Relaxed crystal structures

HfNb3O6 (R-3), relaxed in PBEsol:
{"group": "R-3", "cell": {"a": 8.109, "c": 14.479}, "sites": [["Hf", "6c", 0, 0, 0.2748], ["Nb", "18f", 0.2114, 0.1885, 0.0776], ["O", "18f", 0.4149, 0.1682, -0.0029], ["O", "18f", 0.1821, 0.9762, 0.1723]]}

LiNbO2 (P-6m2), relaxed in r2SCAN:
{"group": "P-6m2", "cell": {"a": 2.895, "c": 10.607}, "sites": [["Li", "2g", 0, 0, 0.2547], ["Nb", "1a", 0, 0, 0], ["Nb", "1d", "1/3", "2/3", 0.5], ["O", "2h", "1/3", "2/3", 0.1258], ["O", "2i", "2/3", "1/3", 0.375]]}

YNb3O6 (Cm), relaxed in PBEsol:
{"group": "Cm", "cell": {"a": 5.035, "b": 8.689, "c": 6.018, "beta": 106.29}, "sites": [["Y", "2a", 0.171, 0, 0.512], ["Nb", "2a", 0.994, 0, 0.9925], ["Nb", "4b", 0.0025, 0.3323, 0.0085], ["O", "2a", 0.7521, 0, 0.2277], ["O", "4b", 0.7363, 0.3394, 0.2273], ["O", "2a", 0.5823, 0, 0.7788], ["O", "4b", 0.5967, 0.3328, 0.7773]]}

MgNb2O4 (Cc), relaxed in r2SCAN:
{"group": "Cc", "cell": {"a": 11.286, "b": 5.805, "c": 5.029, "beta": 107.4}, "sites": [["Mg", "4a", 0.256, 0.155, 0.171], ["Nb", "4a", 0.9966, 0.1229, 1.0058], ["Nb", "4a", 0.0078, 0.6259, 0.0058], ["O", "4a", 0.1267, 0.1131, 0.7676], ["O", "4a", 0.1228, 0.6356, 0.7434], ["O", "4a", 0.8824, 0.1353, 0.5943], ["O", "4a", 0.8765, 0.611, 0.5808]]}

MgNb2O4 (Pbcn), relaxed in PBEsol:
{"group": "Pbcn", "cell": {"a": 10.66, "b": 5.779, "c": 5.02}, "sites": [["Mg", "4c", 0, 0.1555, 0.25], ["Nb", "8d", 0.2519, 0.1248, 0.9174], ["O", "8d", 0.1232, 0.1145, 0.5785], ["O", "8d", 0.1304, 0.6318, 0.5866]]}

LiNbO2 (P-6m2), relaxed in r2SCAN:
{"group": "P-6m2", "cell": {"a": 2.899, "c": 21.043}, "sites": [["Li", "2g", 0, 0, 0.1284], ["Li", "2g", 0, 0, 0.376], ["Nb", "1a", 0, 0, 0], ["Nb", "2h", "1/3", "2/3", 0.2519], ["Nb", "1f", "2/3", "1/3", 0.5], ["O", "2h", "1/3", "2/3", 0.0634], ["O", "2i", "2/3", "1/3", 0.189], ["O", "2i", "2/3", "1/3", 0.3149], ["O", "2h", "1/3", "2/3", 0.4371]]}

LiNbO2 (Cm), relaxed in r2SCAN:
{"group": "Cm", "cell": {"a": 5.141, "b": 8.879, "c": 5.453, "beta": 108.27}, "sites": [["Li", "2a", 0.5, 0, 0.5], ["Li", "4b", 0.5131, 0.3345, 0.5271], ["Nb", "2a", 0.9737, 0, 0.0193], ["Nb", "4b", 0.535, 0.147, 0.0212], ["O", "2a", 0.7787, 0, 0.3117], ["O", "4b", 0.7588, 0.3344, 0.251], ["O", "2a", 0.2607, 0, 0.771], ["O", "4b", 0.2664, 0.329, 0.7711]]}
